Relaxed point defects in Sr24B7N23 (P4mm)

Each is one defect in a periodic cell, named by the atoms that it adds and removes. Nearby atoms may have rearranged, and its site needn't be the most stable one. Unless it was free, the lattice is the bulk crystal's, which may come from another functional.

One N vacancy (B14N45Sr48, net moment 1 μB), relaxed in r2SCAN:
107
Lattice="0 10.8237 -8.3894 10.8237 0 -8.3894 0 -10.8237 -8.3894" pbc="T T T"
Sr 8.028 0 -22.689
B 8.122 -2.701 -20.91
B 5.4 0 -20.896
B 8.122 2.701 -20.91
N 8.113 -2.71 -19.56
N 8.113 2.71 -19.56
N 5.39 0 -19.545
Sr 8.028 0 -19.142
N 8.08 0 -16.787
Sr 8.119 -8.119 -16.692
Sr 5.412 -5.412 -16.69
N 8.116 -5.415 -16.703
Sr 2.705 -2.705 -16.692
N 5.408 -2.707 -16.703
Sr 8.133 -2.691 -16.716
Sr 0 0 -16.686
N 2.689 0 -16.688
Sr 5.453 0 -16.675
Sr 2.705 2.705 -16.692
N 5.408 2.707 -16.703
Sr 8.133 2.691 -16.716
Sr 5.412 5.412 -16.69
N 8.116 5.415 -16.703
Sr 8.119 8.119 -16.692
Sr 5.392 -8.118 -14.303
Sr 2.706 -5.432 -14.303
Sr 8.118 -5.392 -14.303
Sr 0 -2.795 -14.3
Sr 5.432 -2.706 -14.303
Sr 2.795 0 -14.3
Sr 8.269 0 -14.306
Sr 5.432 2.706 -14.303
Sr 0 2.795 -14.3
Sr 2.706 5.432 -14.303
Sr 8.118 5.392 -14.303
Sr 5.392 8.118 -14.303
N 8.128 -8.128 -13.87
N 5.412 -5.412 -13.854
N 2.696 -2.696 -13.87
N 5.398 0 -13.852
N 2.696 2.696 -13.87
N 5.412 5.412 -13.854
N 8.128 8.128 -13.87
N 8.097 -2.726 -13.847
N 8.097 2.726 -13.847
B 2.705 -8.119 -12.501
B 0 -5.424 -12.507
B 5.412 -5.412 -12.505
B 2.701 -2.701 -12.52
B 8.119 -2.705 -12.501
B 5.424 0 -12.507
B 2.701 2.701 -12.52
B 8.119 2.705 -12.501
B 0 5.424 -12.507
B 5.412 5.412 -12.505
B 2.705 8.119 -12.501
N 0 -5.434 -11.155
N 5.412 -5.412 -11.155
N 2.71 -2.71 -11.17
N 5.434 0 -11.155
N 2.71 2.71 -11.17
N 0 5.434 -11.155
N 5.412 5.412 -11.155
N 2.688 -8.136 -11.149
N 8.136 -2.688 -11.149
N 8.136 2.688 -11.149
N 2.688 8.136 -11.149
Sr 0 -2.796 -10.753
Sr 2.796 0 -10.753
Sr 0 2.796 -10.753
Sr 5.407 -8.107 -10.704
Sr 2.717 -5.416 -10.704
Sr 8.107 -5.407 -10.704
Sr 5.416 -2.717 -10.704
Sr 8.059 0 -10.703
Sr 5.416 2.717 -10.704
Sr 2.717 5.416 -10.704
Sr 8.107 5.407 -10.704
Sr 5.407 8.107 -10.704
N 0 -2.743 -8.397
N 2.743 0 -8.397
N 0 2.743 -8.397
N 0 -8.134 -8.298
Sr 0 -5.371 -8.286
N 2.707 -5.415 -8.313
Sr 2.691 -2.691 -8.327
N 5.415 -2.707 -8.313
Sr 0 0 -8.294
Sr 5.371 0 -8.286
N 8.134 0 -8.298
Sr 2.691 2.691 -8.327
N 5.415 2.707 -8.313
Sr 0 5.371 -8.286
N 2.707 5.415 -8.313
N 0 8.134 -8.298
Sr 0 -2.554 -5.916
Sr 2.554 0 -5.916
Sr 0 2.554 -5.916
N 0 0 -5.835
N 0 -5.426 -5.463
N 2.726 -2.726 -5.458
N 5.426 0 -5.463
N 2.726 2.726 -5.458
N 0 5.426 -5.463
Sr 0 -2.764 -2.313
Sr 2.764 0 -2.313
Sr 0 2.764 -2.313
